Relaxed structures: amorphous SiO2/HfO2 with an oxide layer of 75% Th and 25% Li

Each slab has the added oxide between SiO2 below and HfO2 above. Learned potentials melted, quenched and relaxed it. DFT then relaxed only its middle, for up to 12 steps.

A slab (Hf24Li2O109Si24Th6), relaxed in r2SCAN:
165
Lattice="10.5 0 0 0 10.5 0 0 0 29" pbc="T T F"
O 2.688 8.373 5.119
O 8.114 7.74 5.216
O 5.634 8.903 5.159
O 0.233 7.231 5.44
O 8.917 5.226 5.451
O 9.83 2.774 5.663
O 2.514 5.866 5.789
Si 4.132 8.754 5.821
O 1.936 1.716 5.939
O 7.098 3.295 5.867
Si 9.237 6.753 5.879
Si 1.753 7.309 5.966
Si 7.04 8.724 5.963
O 4.581 2.198 6.128
O 4.945 4.82 6.109
Si 8.638 3.799 6.164
O 7.721 10.191 6.182
O 3.812 10.216 6.428
O 10.269 0.332 6.535
Si 0.407 1.832 6.49
Si 5.612 3.394 6.532
Si 3.354 1.25 6.64
Si 3.883 5.871 6.684
O 4.424 7.41 6.709
Si 8.854 0.055 7.294
O 9.16 6.843 7.502
O 6.888 8.104 7.484
O 1.863 7.658 7.586
O 8.757 3.938 7.791
O 0.353 2.418 8.029
O 8.46 1.379 8.144
O 5.71 3.415 8.137
O 3.043 1.366 8.208
O 3.432 5.638 8.239
O 9.001 9.326 8.339
Si 8.254 7.881 8.356
Si 9.342 2.672 8.622
Si 2.546 6.866 8.864
O 3.591 7.946 9.562
Si 5.507 3.353 9.713
Si 3.208 1.422 9.81
O 7.94 7.21 9.775
O 1.566 6.337 10.029
O 4.652 2.056 10.151
O 9.369 2.803 10.22
O 4.846 4.72 10.208
O 6.939 3.186 10.374
O 5.679 9.523 10.449
O 3.191 10.429 10.427
O 2.106 2.275 10.623
Si 4.096 9.056 10.623
O 7.72 0.76 11.087
Si 8.056 2.358 11.175
Li 9.659 4.654 11.241
Si 7.542 7.098 11.357
Si 1.786 5.99 11.643
O 6.002 6.626 11.559
Si 6.773 10.015 11.568
O 1.163 4.432 11.749
Si 4.888 5.43 11.661
O 7.72 8.678 11.877
O 3.378 5.938 11.962
Si 1.594 2.873 12.06
O 8.635 6.219 12.153
O 3.823 8.724 12.163
O 0.293 2.002 12.489
O 8.324 3.088 12.546
O 0.925 6.978 12.537
O 5.299 4.297 12.715
O 6.037 10.452 12.938
O 0.782 10.046 13.09
O 2.741 2.633 13.223
Th 3.16 10.38 13.468
Si 10.436 0.864 13.629
Th 9.841 8.227 13.671
O 8.917 0.372 13.87
Hf 4.748 3.165 14.227
Th 8.667 4.576 14.259
O 0.347 4.11 14.476
O 7.009 5.947 14.631
O 4.603 1.24 14.754
Hf 6.801 10.362 14.838
O 7.853 8.699 14.898
O 0.706 1.317 14.999
O 6.567 3.253 15.107
O 9.686 6.465 15.195
O 2.804 9.511 15.28
Hf 1.647 3.22 15.548
O 3.57 4.068 15.454
O 0.164 8.771 15.648
O 2.356 6.942 15.846
O 5.503 9.088 15.769
Hf 6.72 7.303 15.935
O 7.192 1.083 16.363
Si 7.345 2.684 16.429
O 8.838 3.344 16.364
O 4.878 6.616 16.394
Hf 0.561 6.908 16.618
Hf 3.681 8.33 16.687
Li 3.716 1.182 16.851
O 1.876 1.909 17.147
O 1.631 4.513 17.129
Th 0.561 10.413 17.18
Hf 3.658 5.28 17.313
O 7.41 6.855 17.722
O 3.008 10.047 17.738
O 6.835 3.332 17.812
O 9.04 0.037 18.064
O 3.892 3.344 18.066
O 0.684 8.332 18.106
O 2.848 6.908 18.189
O 10.391 5.956 18.469
O 5 8.463 18.714
Th 9.052 4.133 18.802
Hf 1.963 3.099 18.922
O 5.047 5.439 18.92
O 5.559 0.747 18.986
O 0.06 2.658 19.01
Hf 7.517 0.082 19.256
Hf 6.345 6.989 19.364
Hf 1.44 6.975 19.543
Hf 3.929 10.07 19.484
Th 5.496 3.224 19.613
O 2.869 1.58 19.922
O 2.139 5.021 19.92
O 7.693 1.914 20.007
O 7.43 5.152 20.003
O 7.449 8.695 19.992
O 2.474 8.701 20.085
O 3.96 3.434 21.626
O 9.211 3.426 21.628
O 3.966 6.926 21.626
O 9.215 6.929 21.625
O 3.965 10.424 21.628
O 9.214 10.426 21.627
O 1.435 3.427 21.823
O 6.685 3.428 21.822
O 1.441 6.929 21.817
O 6.69 6.929 21.825
O 1.438 10.428 21.823
O 6.689 10.427 21.819
Hf 2.551 1.678 22.112
Hf 7.802 1.678 22.112
Hf 2.554 5.178 22.11
Hf 7.802 5.178 22.111
Hf 2.558 8.679 22.111
Hf 7.807 8.678 22.113
Hf 5.215 3.428 23.209
Hf 10.465 3.426 23.212
Hf 5.219 6.927 23.211
Hf 10.472 6.927 23.207
Hf 5.222 10.426 23.21
Hf 10.469 10.425 23.211
O 1.115 1.676 23.639
O 3.925 1.683 23.58
O 6.365 1.676 23.635
O 9.174 1.678 23.584
O 1.116 5.178 23.633
O 3.922 5.181 23.586
O 6.364 5.176 23.636
O 9.175 5.181 23.582
O 1.122 8.676 23.634
O 3.93 8.677 23.585
O 6.371 8.679 23.637
O 9.181 8.679 23.585

A slab (Hf24Li2O109Si24Th6), relaxed in r2SCAN:
165
Lattice="10.5 0 0 0 10.5 0 0 0 29" pbc="T T F"
O 8.064 9.692 5.166
O 6.904 7.275 5.407
O 8.141 2.042 5.607
O 1.685 6.778 5.677
O 9.667 7.594 5.682
O 1.143 9.414 5.671
O 4.306 6.373 5.804
Si 8.178 8.204 5.871
O 1.596 1.596 5.985
O 2.412 4.269 6.045
Si 8.206 0.493 6.161
Si 0.683 7.931 6.205
Si 2.838 5.842 6.331
O 10.346 3.455 6.36
Si 5.647 7.048 6.46
Si 0.858 0.258 6.553
Si 1.409 3.101 6.618
O 9.749 0.4 6.675
Si 8.802 3.103 6.684
O 8.108 4.556 6.859
O 5.395 8.51 7.189
O 6.993 0.261 7.256
O 7.948 8.412 7.492
O 6.148 6.028 7.608
O 0.767 7.976 7.835
O 2.857 6.079 7.925
Si 6.639 9.309 7.924
O 8.52 2.298 8.08
O 1.36 10.481 8.076
O 1.627 2.932 8.205
Si 7.375 5.182 8.176
Si 0.899 9.18 8.926
O 3.841 1.811 9.044
O 6.852 3.969 9.11
O 8.513 5.834 9.19
Si 7.479 2.516 9.364
Si 2.766 2.997 9.367
Si 3.308 6.024 9.459
O 6.532 8.955 9.485
O 6.332 1.379 9.637
O 3.583 4.405 9.591
O 9.935 9.287 9.628
O 4.426 7.2 9.739
Si 4.809 1.09 10.129
O 2.021 9.161 10.084
O 4.511 9.998 10.333
Si 5.233 8.484 10.39
O 2.085 6.376 10.483
O 2.052 2.617 10.781
O 8.158 2.624 10.822
Si 8.464 5.888 10.836
Si 9.555 8.88 11.143
O 6.946 5.719 11.259
O 9.082 7.335 11.291
O 4.43 1.781 11.577
Si 1.913 9.448 11.677
O 9.232 4.716 11.833
O 8.531 9.996 11.76
O 5.724 8.159 11.865
Si 2.856 1.968 12.037
O 0.396 9.041 12.016
Si 2.402 6.607 12.063
O 2.288 0.427 12.229
Si 8.44 3.275 12.282
Li 6.682 9.633 12.291
O 2.769 8.256 12.406
O 3.758 5.873 12.466
O 9.067 1.923 13.004
O 1.134 6.312 12.987
Si 8.725 0.331 13.212
Th 5.909 5.94 13.185
O 2.753 2.967 13.293
O 7.425 3.774 13.467
O 7.325 10.382 13.917
O 9.938 10.209 14.009
O 7.922 6.938 14.3
Th 9.991 6.051 14.475
Si 2.353 3.884 14.625
O 5.247 7.522 14.582
O 0.742 4.082 14.666
O 3.008 5.338 15.043
Th 3.004 7.865 15.039
O 5.681 4.694 15.262
O 0.701 7.795 15.291
O 2.22 10.149 15.427
Th 6.896 8.758 15.56
Hf 6.991 3.352 15.671
Hf 0.255 9.84 15.73
O 5.917 1.674 15.787
O 2.961 2.98 15.836
Li 10.421 2.995 15.911
O 8.87 4.255 16.229
O 4.503 9.228 16.223
O 10.057 1.19 16.297
O 8.985 8.867 16.483
Th 3.899 1.012 16.572
Th 4.222 4.849 17.16
O 3.146 7.078 17.161
O 6.213 3.653 17.579
O 6.343 9.413 17.762
O 0.545 3.219 17.924
O 8.304 6.522 17.872
O 5.575 6.632 17.896
O 0.649 9.771 17.874
O 0.274 6.463 17.997
Hf 9.979 1.319 18.228
Hf 9.462 4.749 18.216
Hf 4.452 8.357 18.177
Hf 9.495 8.185 18.346
O 3.422 2.553 18.355
O 3.483 10.263 18.495
O 8.561 2.649 18.584
O 8.801 10.35 18.875
O 2.86 4.988 19.067
Hf 1.897 3.198 19.409
Hf 6.917 6.474 19.444
Hf 6.792 3.17 19.47
Hf 1.645 6.494 19.471
Hf 1.837 9.803 19.513
O 2.928 8.065 19.598
Hf 6.997 9.927 19.552
O 8.13 4.808 19.705
O 0.887 1.254 19.813
O 8.125 8.133 19.801
O 6.081 1.269 19.896
O 0.432 4.778 19.991
O 5.627 4.78 19.995
O 0.406 8.262 19.972
O 5.61 8.302 19.983
O 1.646 3.014 21.625
O 6.901 3.011 21.633
O 1.65 6.51 21.625
O 6.901 6.504 21.63
O 1.646 10.008 21.624
O 6.895 10.014 21.631
O 4.371 3.01 21.818
O 9.622 3.014 21.829
O 4.374 6.51 21.826
O 9.622 6.514 21.821
O 4.37 10.013 21.827
O 9.615 10.011 21.816
Hf 0.231 1.26 22.105
Hf 5.486 1.263 22.116
Hf 0.236 4.765 22.11
Hf 5.488 4.76 22.113
Hf 0.235 8.264 22.106
Hf 5.484 8.262 22.113
Hf 2.898 3.01 23.209
Hf 8.149 3.011 23.219
Hf 2.898 6.51 23.212
Hf 8.151 6.511 23.214
Hf 2.895 10.01 23.211
Hf 8.149 10.01 23.213
O 1.599 1.26 23.577
O 4.04 1.265 23.637
O 6.852 1.265 23.592
O 9.294 1.256 23.633
O 1.6 4.766 23.587
O 4.042 4.756 23.632
O 6.852 4.76 23.591
O 9.296 4.766 23.638
O 1.602 8.262 23.581
O 4.043 8.26 23.637
O 6.855 8.26 23.583
O 9.297 8.263 23.634

A slab (Hf24Li2O109Si24Th6), relaxed in r2SCAN:
165
Lattice="10.5 0 0 0 10.5 0 0 0 29" pbc="T T F"
O 3.106 8.949 5.142
O 0.48 10.253 5.171
O 5.95 8.423 5.293
O 4.925 0.256 5.623
O 8.492 9.428 5.73
Si 4.584 9.181 5.82
O 8.967 1.576 5.872
Si 1.683 9.349 5.865
Si 9.61 0.079 6.05
O 7.892 6.78 5.968
Si 7.364 8.308 6.138
O 0.907 7.991 6.259
O 6.48 2.259 6.386
O 8.209 4.13 6.562
O 10.202 5.732 6.681
Si 5.309 1.259 6.827
Si 8.014 2.541 6.794
Si 8.597 5.654 6.912
O 3.987 2.076 7.195
O 2.145 10.183 7.177
Si 0.682 6.831 7.337
O 4.511 8.769 7.414
O 10.131 0.107 7.607
O 2.105 6.207 7.709
O 7.072 8.589 7.721
O 5.833 0.377 8.09
Si 1.116 0.447 8.17
O 1.533 2.036 8.155
O 8.243 2.182 8.366
Si 3.064 2.583 8.393
Si 5.747 9.278 8.36
O 3.358 4.165 8.461
O 8.265 6.064 8.462
O 0.012 7.313 8.742
Si 2.675 5.5 9.028
O 4.131 6.325 9.369
Si 9.266 6.638 9.625
O 3.77 1.915 9.735
O 1.238 10.412 9.682
Si 7.407 2.325 9.766
O 5.195 8.877 9.823
O 6.058 3.284 9.935
O 6.556 1.041 10.34
O 8.368 7.796 10.323
O 1.828 5.698 10.368
Si 4.665 7.419 10.401
Si 5.167 2.003 10.593
O 8.554 2.765 10.83
Li 10.447 3.516 10.812
O 9.663 5.559 10.762
Si 1.063 0.45 11.222
O 0.961 2.017 11.35
O 5.94 7.164 11.377
O 3.364 7.696 11.361
Si 7.423 7.83 11.631
Si 2.108 6.678 11.691
O 10.156 10.207 11.8
O 7.451 9.439 12.001
O 4.81 1.653 12.116
O 2.218 10.27 12.175
O 0.82 7.434 12.287
Si 8.502 2.765 12.47
Si 8.758 10.214 12.634
O 2.485 5.532 12.763
O 8.03 7.002 12.849
O 9.861 3.542 12.881
Th 4.488 9.988 12.899
O 8.337 1.239 12.976
O 7.262 3.543 13.132
Li 1.081 2.518 13.228
Th 9.74 5.789 13.2
O 3.215 8.489 14.029
O 9.148 9.5 14.023
Th 1.112 9.258 14.158
O 5.726 8.923 14.264
Si 2.328 5.332 14.377
O 1.258 0.939 14.618
O 2.049 3.754 14.556
O 1.052 6.261 14.856
Hf 6.723 2.984 14.988
O 4.094 0.498 15.147
O 3.678 5.948 15.053
O 8.951 6.045 15.405
O 6.69 0.972 15.629
O 6.379 4.944 15.585
Hf 4.554 7.899 15.612
O 4.754 2.976 15.691
O 8.405 3.218 15.861
O 10.481 8.64 16.026
Th 2.453 1.984 16.099
O 6.902 7.394 16.127
Si 7.538 5.909 16.233
Th 8.232 9.26 16.206
Si 5.278 0.491 16.275
Hf 4.415 4.749 16.616
O 3.02 8.758 16.573
Hf 0.105 6.718 16.836
O 5.569 9.442 16.811
O 2.597 4.15 17.239
O 4.736 6.628 17.333
O 0.079 4.782 17.366
O 9.242 1.307 17.588
O 1.734 0.42 17.72
O 4.818 1.127 17.712
Hf 9.055 3.331 17.743
O 7.843 5.221 17.705
O 9.079 7.461 17.914
O 1.447 7.12 18.25
O 7.704 9.78 18.254
O 5.057 4.354 18.436
Hf 2.368 8.929 18.384
Hf 5.767 9.335 18.891
O 7.563 2.664 19.036
O 0.269 2.906 19.019
Hf 1.466 4.575 18.993
O 4.064 8.241 19.177
Hf 8.417 0.821 19.335
Hf 4.889 6.275 19.417
O 6.596 7.678 19.441
O 2.83 2.77 19.495
Hf 8.292 6.351 19.467
Hf 1.422 1.286 19.553
Th 5.137 2.515 19.595
O 10.007 5.355 19.926
O 10.192 0.163 20.016
O 6.404 0.338 20.049
O 3.114 5.422 19.98
O 2.887 10.394 19.97
O 6.615 5.278 20.1
O 1.335 1.368 21.655
O 4.836 1.367 21.658
O 8.336 1.369 21.658
O 1.337 6.62 21.664
O 4.836 6.615 21.661
O 8.339 6.62 21.661
O 1.339 4.092 21.853
O 4.838 4.089 21.855
O 8.339 4.092 21.858
O 1.339 9.34 21.856
O 4.839 9.339 21.852
O 8.337 9.34 21.855
Hf 3.089 5.206 22.143
Hf 6.589 5.204 22.143
Hf 10.088 5.207 22.145
Hf 3.09 10.453 22.138
Hf 6.589 10.455 22.141
Hf 10.087 10.455 22.139
Hf 1.338 2.617 23.241
Hf 4.838 2.617 23.244
Hf 8.338 2.617 23.244
Hf 1.337 7.869 23.248
Hf 4.838 7.868 23.245
Hf 8.337 7.869 23.245
O 3.088 1.321 23.609
O 6.589 1.321 23.615
O 10.088 1.322 23.611
O 3.09 6.572 23.617
O 6.588 6.572 23.614
O 10.087 6.574 23.619
O 3.088 3.763 23.668
O 6.587 3.763 23.67
O 10.091 3.762 23.668
O 3.089 9.014 23.669
O 6.586 9.014 23.669
O 10.087 9.016 23.668

A slab (Hf24Li2O109Si24Th6), relaxed in r2SCAN:
165
Lattice="10.5 0 0 0 10.5 0 0 0 29" pbc="T T F"
O 5.563 3.87 5.238
O 8.309 4.967 5.252
O 2.836 3.386 5.472
O 0.028 6.51 5.511
O 0.514 9.245 5.627
O 0.252 3.848 5.735
O 1.137 1.319 5.93
Si 7.028 4.199 5.94
Si 9.777 5.136 5.974
O 6.629 0.207 6.132
O 7.637 2.713 6.148
Si 4.324 3.213 6.114
O 9.182 0.542 6.151
O 4.456 1.588 6.243
Si 1.472 2.885 6.208
Si 0.607 7.782 6.342
O 4.326 9.26 6.291
Si 0.201 0.11 6.463
Si 7.81 1.194 6.648
Si 5.103 0.162 6.684
O 2.194 7.564 6.66
O 6.644 5.121 7.235
Si 3.623 8.075 7.231
O 4.559 6.758 7.444
O 4.365 4.037 7.537
O 9.522 5.233 7.561
O 10.154 7.907 7.665
O 1.792 2.909 7.8
Si 5.218 5.362 8.003
O 0.399 10.289 8.084
O 7.838 1.337 8.25
O 5.194 0.178 8.292
O 7.412 7.403 8.69
O 3.38 8.829 8.656
Si 10.381 8.952 8.897
Si 9.749 5.188 9.133
Si 0.958 2.677 9.23
O 10.188 1.662 9.44
Li 7.138 8.988 9.385
O 8.965 9.69 9.424
Si 8.777 0.859 9.519
Si 4.398 9.847 9.465
O 0.233 4.038 9.622
O 5.6 5.63 9.59
O 0.087 6.459 9.617
Si 7.189 6.286 9.731
O 8.277 5.077 9.805
O 0.763 8.699 10.226
O 2.131 2.422 10.287
O 5.321 8.872 10.374
O 3.701 0.378 10.469
O 8.015 1.004 10.937
Si 0.718 7.199 10.912
O 2.22 6.69 11.213
Si 2.854 1.447 11.339
O 7.198 6.918 11.291
Th 4.376 7.072 11.601
O 9.96 7.024 11.95
O 1.692 0.629 12.097
O 3.738 2.313 12.38
Si 8.437 6.631 12.363
O 4.799 5.223 12.519
O 8.308 5.03 12.591
O 1.532 8.553 13.044
Th 7.844 0.468 13.102
Si 1.089 10.111 13.178
O 9.986 10.344 13.28
Hf 3.95 3.838 13.64
O 8.117 7.497 13.678
O 7.965 2.622 13.779
Si 8.707 4.045 13.794
O 10.331 3.961 13.809
O 2.297 4.944 13.868
O 4.398 7.858 13.877
O 5.796 10.178 13.904
Si 0.854 4.913 14.625
O 1.899 10.405 14.608
Si 5.216 8.971 14.797
O 0.323 6.449 14.869
Th 2.172 7.941 15.149
O 8.283 4.841 15.171
O 3.203 2.723 15.333
O 5.101 4.333 15.31
O 8.15 0.107 15.415
Li 5.199 6.331 15.46
O 0.028 1.497 15.708
O 6.438 8.3 15.654
Th 8.612 7.079 15.828
Hf 1.97 1.348 16.036
O 4.054 9.245 15.993
Si 9.608 0.24 16.064
O 1.107 4.308 16.101
O 3.352 6.28 16.146
O 10.319 9.231 16.117
Th 6.92 3.83 16.792
Hf 3.284 4.371 16.756
O 6.827 6.099 17.167
O 6.642 1.797 17.531
Th 6.87 9.948 17.484
O 9.69 5.85 17.568
O 1.927 0.085 17.659
O 9.251 0.392 17.703
O 1.969 2.659 17.665
O 8.942 3.231 17.817
O 1.811 8.087 17.804
O 4.854 0.27 18.069
Hf 0.295 4.025 18.068
O 4.894 4.527 18.075
O 8.645 8.259 18.088
O 5.592 8.261 18.33
Hf 3.701 9.109 18.269
Hf 0.104 9.253 18.307
O 2.149 5.076 18.369
Hf 5.554 6.308 18.857
Hf 8.995 6.574 19.315
Hf 1.989 1.407 19.373
Hf 5.516 1.727 19.442
Hf 8.755 1.794 19.367
Hf 1.766 6.679 19.38
O 3.688 7.157 19.403
O 0.212 2.551 19.536
O 7.203 0.192 19.693
O 3.687 2.407 19.694
O 0.086 7.823 19.724
O 0.232 0.002 19.82
O 7.138 2.858 19.829
O 0.058 5.242 19.827
O 7.206 5.687 19.778
O 3.265 10.151 19.882
O 1.877 1.132 21.459
O 5.382 1.129 21.459
O 8.881 1.133 21.46
O 1.886 6.382 21.473
O 5.385 6.381 21.473
O 8.888 6.386 21.479
O 1.881 3.855 21.664
O 5.384 3.854 21.661
O 8.884 3.859 21.668
O 1.886 9.102 21.656
O 5.384 9.1 21.657
O 8.885 9.105 21.665
Hf 0.136 10.22 21.941
Hf 3.635 10.219 21.939
Hf 7.133 10.218 21.943
Hf 0.134 4.973 21.96
Hf 3.634 4.97 21.953
Hf 7.134 4.973 21.958
Hf 1.881 2.38 23.047
Hf 5.382 2.38 23.046
Hf 8.881 2.38 23.049
Hf 1.887 7.636 23.054
Hf 5.385 7.634 23.055
Hf 8.887 7.637 23.061
O 0.129 1.085 23.416
O 3.632 1.087 23.411
O 7.131 1.086 23.416
O 0.142 6.34 23.436
O 3.637 6.339 23.428
O 7.135 6.339 23.433
O 0.132 3.527 23.482
O 3.632 3.528 23.477
O 7.131 3.527 23.48
O 0.139 8.783 23.475
O 3.635 8.784 23.475
O 7.133 8.782 23.477

A slab (Hf24Li2O109Si24Th6), relaxed in r2SCAN:
165
Lattice="10.5 0 0 0 10.5 0 0 0 29" pbc="T T F"
O 8.124 0.929 5.235
O 9.106 3.44 5.436
O 7.974 6.078 5.379
O 5.513 0.102 5.549
O 0.269 1.223 5.507
O 7.489 8.835 5.452
Si 9.298 1.867 5.873
Si 7.098 10.354 5.897
O 2.879 0.58 6.048
O 4.642 2.486 6.14
Si 7.268 7.373 6.133
Si 8.251 4.642 6.158
O 5.643 7.14 6.173
O 1.047 9.253 6.312
Si 1.318 0.357 6.428
Si 4.408 0.924 6.432
O 6.774 4.021 6.358
O 4.247 4.987 6.395
O 2.831 7.26 6.492
Si 5.257 3.793 6.827
Si 4.265 6.544 6.815
Si 1.547 7.996 7.218
O 7.22 0.104 7.509
O 9.171 1.807 7.494
O 9.016 5.047 7.547
O 0.276 7.023 7.501
O 8.074 7.434 7.566
O 4.71 0.629 8.022
O 1.049 0.831 7.965
Si 9.333 6.546 8.121
O 5.75 8.758 8.325
O 5.366 3.629 8.439
O 4.401 6.579 8.437
Si 10.263 1.562 8.646
O 2.059 8.61 8.626
Si 6.03 10.327 8.563
O 2.837 3.448 8.999
O 0.227 2.934 9.348
Si 5.029 7.745 9.389
O 9.504 0.559 9.661
Si 4.366 3.393 9.654
O 9.379 6.282 9.708
O 6.732 0.29 9.948
O 2.568 0.351 9.908
Si 1.56 3.524 10.017
Si 2.482 9.242 10.047
O 3.947 8.592 10.228
O 4.472 2 10.494
O 1.137 5.023 10.53
O 6.027 7.254 10.569
Si 8.212 0.497 10.657
O 4.673 4.479 10.795
Si 10.135 5.638 10.979
Si 3.115 1.34 11.057
O 2.014 2.572 11.282
O 1.66 9.035 11.445
O 8.337 1.785 11.61
O 8.449 9.674 11.568
O 9.58 4.472 11.996
O 10.309 6.817 12.047
Si 5.907 7.245 12.197
O 3.267 0.416 12.373
Si 4.769 4.577 12.414
Li 1.625 5.644 12.418
O 5.881 5.722 12.713
O 7.378 7.687 12.844
Si 1.908 9.987 12.793
O 3.347 5.14 12.895
O 4.676 8.007 12.88
Si 7.694 9.329 12.948
O 6.296 10.099 13.076
O 0.742 0.516 13.192
Th 9.529 2.438 13.318
O 5.367 3.328 13.267
Th 9.236 6.135 13.926
O 7.8 4.303 14.03
O 2.528 9.095 14.015
O 1.016 6.153 14.186
O 7.409 1.847 14.305
O 8.607 9.458 14.272
Hf 4.73 9.836 14.316
Si 6.582 3.268 14.395
Th 3.273 6.807 14.531
O 3.845 0.946 14.972
Li 0.982 0.509 15.178
O 10.168 4.033 15.224
O 9.728 1.346 15.337
O 4.789 8.045 15.53
O 2.762 4.646 15.639
Hf 7.961 0.345 15.677
O 6.15 10.106 15.788
O 5.94 3.42 15.861
Hf 0.983 5.388 16.125
O 9.806 6.874 16.182
Th 3.42 2.521 16.445
O 1.331 1.804 16.535
O 2.149 7.056 16.601
Hf 10.055 2.589 16.992
O 7.974 1.714 17.263
O 8.396 9.54 17.306
Th 6.108 8.42 17.448
O 5.09 1.49 17.605
O 0.789 4.16 17.721
O 8.221 4.154 17.846
O 4.557 4.072 17.945
Hf 9.712 8.007 17.87
O 1.012 9.137 17.937
O 4.178 9.533 17.876
Hf 6.38 3.127 17.96
Hf 2.821 8.063 18.248
O 4.699 6.96 18.357
O 7.837 7.134 18.399
O 10.236 1.441 18.749
O 2.746 1.262 19.073
O 10.196 6.483 19.072
Hf 4.585 0.502 19.293
Th 8.157 0.515 19.326
Hf 1.157 0.097 19.408
Hf 4.332 5.3 19.441
Hf 8.29 5.39 19.371
O 2.498 6.448 19.399
Hf 1.06 5.004 19.544
O 6.34 1.85 19.645
O 6.269 9.588 19.599
O 6.356 4.6 19.744
O 9.793 9.42 19.882
O 2.796 4.03 20.005
O 9.779 4.108 20.04
O 2.723 9.27 19.976
O 1.05 0.069 21.584
O 4.549 0.076 21.581
O 8.05 0.076 21.583
O 1.053 5.318 21.588
O 4.55 5.327 21.586
O 8.049 5.328 21.588
O 1.052 2.793 21.779
O 4.551 2.801 21.781
O 8.054 2.802 21.776
O 1.05 8.043 21.769
O 4.551 8.049 21.783
O 8.049 8.049 21.781
Hf 2.8 3.914 22.071
Hf 6.302 3.918 22.067
Hf 9.804 3.916 22.07
Hf 2.799 9.163 22.062
Hf 6.3 9.166 22.068
Hf 9.801 9.165 22.064
Hf 1.05 1.325 23.169
Hf 4.549 1.328 23.167
Hf 8.051 1.332 23.165
Hf 1.05 6.58 23.168
Hf 4.55 6.578 23.172
Hf 8.05 6.581 23.172
O 2.799 0.033 23.535
O 6.297 0.038 23.538
O 9.799 0.035 23.536
O 2.803 5.285 23.542
O 6.298 5.287 23.54
O 9.801 5.287 23.541
O 2.798 2.475 23.599
O 6.303 2.478 23.591
O 9.801 2.477 23.596
O 2.795 7.727 23.594
O 6.301 7.729 23.6
O 9.804 7.73 23.592

A slab (Hf24Li2O109Si24Th6), relaxed in r2SCAN:
165
Lattice="10.5 0 0 0 10.5 0 0 0 29" pbc="T T F"
O 7.371 4.934 5.193
O 4.651 5.591 5.165
O 1.428 1.684 5.44
O 9.384 2.866 5.434
O 2.756 3.813 5.401
O 6.246 7.569 5.379
O 9.777 0.232 5.704
Si 6.162 5.963 5.682
O 4.251 1.66 5.867
Si 10.389 1.69 6.008
O 6.855 2.518 6.044
Si 8.045 3.649 6.021
Si 3.29 5.213 5.983
O 2.093 6.323 5.996
O 6.211 10.37 6.005
Si 2.782 2.344 6.089
O 8.3 8.687 6.153
O 0.492 8.458 6.343
Si 6.706 8.83 6.325
Si 5.757 1.38 6.48
Si 9.676 9.382 6.588
Si 1.117 7.121 7.034
O 6.214 5.723 7.287
O 8.59 4.231 7.461
O 3.717 4.89 7.513
O 10.267 6.33 7.52
O 10.495 1.789 7.64
O 2.528 2.356 7.707
O 6.161 8.542 7.822
O 5.701 1.542 8.093
O 9.468 9.701 8.159
O 0.676 4.146 8.325
Si 9.78 4.975 8.286
Si 5.046 5.304 8.319
O 2.06 7.514 8.305
Si 1.121 2.605 8.481
O 5.35 3.98 9.175
O 4.882 6.616 9.244
Si 6.058 7.758 9.226
Si 5.572 2.403 9.463
O 7.478 7.098 9.57
Si 9.915 9.487 9.72
O 9.304 5.28 9.796
Si 1.868 7.699 9.9
O 1.422 2.43 10.026
O 0.313 8.188 10.005
O 0.272 0.236 10.285
O 6.895 2.24 10.335
O 2.873 8.923 10.339
O 5.562 8.798 10.362
O 4.338 1.933 10.489
Si 8.16 6.07 10.65
O 8.639 9.438 10.744
O 2.147 6.425 10.824
Li 7.451 0.521 10.869
Si 0.981 1.38 11.133
O 7.088 5.047 11.236
Si 4.208 8.822 11.275
O 8.814 7.014 11.809
Si 3.887 1.294 11.932
O 2.281 1.004 12.008
O 4.435 10.255 12.048
O 10.481 2.114 12.173
Si 8.701 8.572 12.219
O 4.007 7.706 12.401
Th 6.641 3.295 12.47
O 7.254 1.155 12.599
Hf 2.866 5.98 12.647
O 1.645 4.256 12.655
Si 0.31 3.5 12.996
O 9.353 4.288 13.014
O 7.388 9.032 13.029
O 9.985 9.131 13.096
Li 5.87 10.319 13.149
O 4.512 2.087 13.202
O 4.68 5.173 13.361
O 1.819 6.915 13.972
O 7.318 4.892 14.173
Th 8.274 0.314 14.361
Th 1.514 8.988 14.521
O 0.111 3.045 14.582
Si 8.918 3.906 14.573
O 8.035 2.544 14.672
Si 5.723 5.179 14.661
O 5.786 0.342 15.146
O 2.592 0.846 15.1
O 10.369 0.273 15.388
O 5.425 3.727 15.478
Hf 4.365 1.786 15.657
O 5.694 6.407 15.759
O 3.499 8.812 15.846
O 8.078 9.056 15.803
O 9.22 4.751 15.871
Hf 1.089 1.823 15.969
O 2.56 3.228 16.07
Th 5.874 8.722 16.366
O 0.997 8.606 16.687
O 4.188 0.432 17.419
O 7.905 0.701 17.536
Th 9.449 9.591 17.519
O 1.269 0.475 17.644
O 4.47 2.817 17.563
Hf 2.782 9.385 17.629
Th 6.177 4.374 17.729
O 0.514 2.917 17.814
Hf 2.61 4.135 17.847
Hf 9.639 4.578 17.799
O 1.012 5.523 17.764
O 8.001 5.851 17.798
O 4.122 5.475 17.869
O 4.629 8.389 18.233
O 8.279 3.255 18.331
O 7.357 8.518 18.294
O 2.379 8.04 19.146
Hf 4.444 1.528 19.221
O 9.807 8.022 19.198
Hf 1.076 1.523 19.343
Hf 7.689 1.552 19.284
Hf 4.165 6.83 19.346
Hf 7.962 7.031 19.349
O 2.66 2.819 19.367
Hf 0.881 6.765 19.361
O 6.044 2.858 19.455
O 9.655 0.638 19.68
O 6.085 5.974 19.699
O 2.673 0.288 19.792
O 6.067 0.352 19.819
O 9.674 5.486 19.782
O 2.56 5.561 19.878
O 0.866 1.542 21.464
O 4.361 1.541 21.458
O 7.87 1.544 21.456
O 0.867 6.791 21.46
O 4.364 6.792 21.46
O 7.867 6.795 21.457
O 4.362 4.27 21.649
O 0.865 4.269 21.654
O 7.863 4.272 21.65
O 0.867 9.518 21.652
O 4.363 9.52 21.656
O 7.866 9.524 21.652
Hf 2.614 0.138 21.949
Hf 6.114 0.137 21.943
Hf 9.617 0.14 21.945
Hf 2.613 5.389 21.945
Hf 6.113 5.389 21.943
Hf 9.613 5.389 21.943
Hf 0.864 2.804 23.045
Hf 4.362 2.803 23.039
Hf 7.864 2.803 23.038
Hf 0.864 8.053 23.043
Hf 4.364 8.053 23.044
Hf 7.865 8.056 23.04
O 2.615 1.515 23.418
O 6.115 1.514 23.409
O 9.614 1.514 23.415
O 2.614 6.764 23.415
O 6.116 6.764 23.412
O 9.615 6.766 23.412
O 2.614 3.956 23.471
O 6.111 3.953 23.465
O 9.612 3.955 23.469
O 2.613 9.205 23.476
O 6.115 9.205 23.469
O 9.615 9.207 23.469
